Relaxed structures: Ca(111) on Ti-ended Ti2AlN(0001) (211 MAX structure)

The metal film is strained to fit the substrate, and the learned potential PET-MAD placed it. DFT then relaxed the substrate's upper half and the film's two nearest planes, with the rest of the film rigid.

The substrate's slab alone (24 Al, 24 N and 48 Ti atoms), relaxed in r2SCAN+rVV10:
96
Lattice="-8.9128 -5.1458 0 0 -10.2916 0 0 0 35.094" pbc="T T F"
Al -7.427 -11.149 5.5
Al -4.456 -11.149 5.5
Al -5.942 -8.576 5.5
Al -2.971 -8.576 5.5
Al 0 -8.576 5.5
Al -7.427 -6.004 5.5
Al -4.456 -6.003 5.5
Al -1.485 -6.003 5.5
Al -5.942 -3.431 5.5
Al -2.971 -3.431 5.5
Al 0 -3.431 5.5
Al -1.485 -0.858 5.5
Ti -5.942 -12.007 7.725
Ti -7.427 -9.434 7.725
Ti -4.456 -9.434 7.725
Ti -1.485 -9.434 7.725
Ti -5.942 -6.861 7.725
Ti -2.971 -6.861 7.725
Ti 0 -6.861 7.725
Ti -7.427 -4.288 7.725
Ti -4.456 -4.288 7.725
Ti -1.485 -4.288 7.725
Ti -2.971 -1.715 7.725
Ti 0 -1.715 7.725
N -7.427 -12.865 8.906
N -5.942 -10.292 8.906
N -2.971 -10.292 8.906
N -7.427 -7.719 8.906
N -4.456 -7.719 8.906
N -1.485 -7.719 8.906
N -5.942 -5.146 8.906
N -2.971 -5.146 8.906
N 0 -5.146 8.906
N -4.456 -2.573 8.906
N -1.485 -2.573 8.906
N 0 0 8.906
Ti -7.427 -11.149 10.068
Ti -4.456 -11.149 10.068
Ti -5.942 -8.576 10.068
Ti -2.971 -8.576 10.068
Ti 0 -8.576 10.068
Ti -7.427 -6.003 10.068
Ti -4.456 -6.003 10.068
Ti -1.485 -6.003 10.068
Ti -5.942 -3.43 10.068
Ti -2.971 -3.43 10.068
Ti 0 -3.43 10.068
Ti -1.486 -0.858 10.068
Al -5.942 -12.007 12.303
Al -7.427 -9.434 12.303
Al -4.456 -9.434 12.303
Al -1.485 -9.434 12.303
Al -5.942 -6.861 12.303
Al -2.971 -6.861 12.303
Al 0 -6.861 12.303
Al -7.427 -4.288 12.303
Al -4.456 -4.288 12.303
Al -1.485 -4.288 12.303
Al -2.971 -1.715 12.303
Al 0 -1.715 12.303
Ti -7.429 -11.151 14.547
Ti -4.458 -11.151 14.547
Ti -5.944 -8.578 14.547
Ti -2.973 -8.578 14.547
Ti -0.002 -8.578 14.547
Ti -7.429 -6.005 14.547
Ti -4.458 -6.005 14.547
Ti -1.487 -6.005 14.547
Ti -5.944 -3.432 14.547
Ti -2.973 -3.432 14.547
Ti -0.002 -3.432 14.547
Ti -1.487 -0.859 14.547
N -7.429 -12.866 15.709
N -5.944 -10.293 15.709
N -2.973 -10.293 15.709
N -7.429 -7.721 15.709
N -4.459 -7.721 15.709
N -1.488 -7.721 15.709
N -5.944 -5.148 15.709
N -2.973 -5.148 15.709
N -0.002 -5.148 15.709
N -4.459 -2.575 15.709
N -1.488 -2.575 15.709
N -0.002 -0.002 15.709
Ti -5.944 -12.009 16.838
Ti -7.429 -9.436 16.838
Ti -4.458 -9.436 16.838
Ti -1.487 -9.436 16.838
Ti -5.944 -6.863 16.838
Ti -2.973 -6.863 16.838
Ti -0.002 -6.863 16.838
Ti -7.429 -4.29 16.838
Ti -4.458 -4.29 16.838
Ti -1.487 -4.29 16.838
Ti -2.973 -1.717 16.838
Ti -0.002 -1.717 16.838

The strained film alone (28 Ca atoms), relaxed in r2SCAN+rVV10:
28
Lattice="-8.9128 -5.1458 0 0 -10.2916 0 0 0 35.094" pbc="T T F"
Ca -6.828 -11.377 19.163
Ca -0.461 -9.172 19.163
Ca -4.281 -8.437 19.163
Ca -8.101 -7.702 19.163
Ca -1.735 -5.496 19.163
Ca -5.554 -4.761 19.163
Ca -3.008 -1.821 19.163
Ca -5.128 -12.839 22.316
Ca -2.581 -9.899 22.316
Ca -6.401 -9.164 22.316
Ca -0.035 -6.958 22.316
Ca -3.855 -6.223 22.316
Ca -7.674 -5.488 22.316
Ca -1.308 -3.283 22.316
Ca -7.248 -13.579 25.542
Ca -4.702 -10.638 25.542
Ca -8.522 -9.903 25.542
Ca -2.155 -7.698 25.542
Ca -5.975 -6.963 25.542
Ca -3.429 -4.022 25.542
Ca -0.882 -1.082 25.542
Ca -6.824 -11.373 28.745
Ca -0.458 -9.168 28.745
Ca -4.278 -8.433 28.745
Ca -8.097 -7.698 28.745
Ca -1.731 -5.492 28.745
Ca -5.551 -4.757 28.745
Ca -3.004 -1.817 28.745
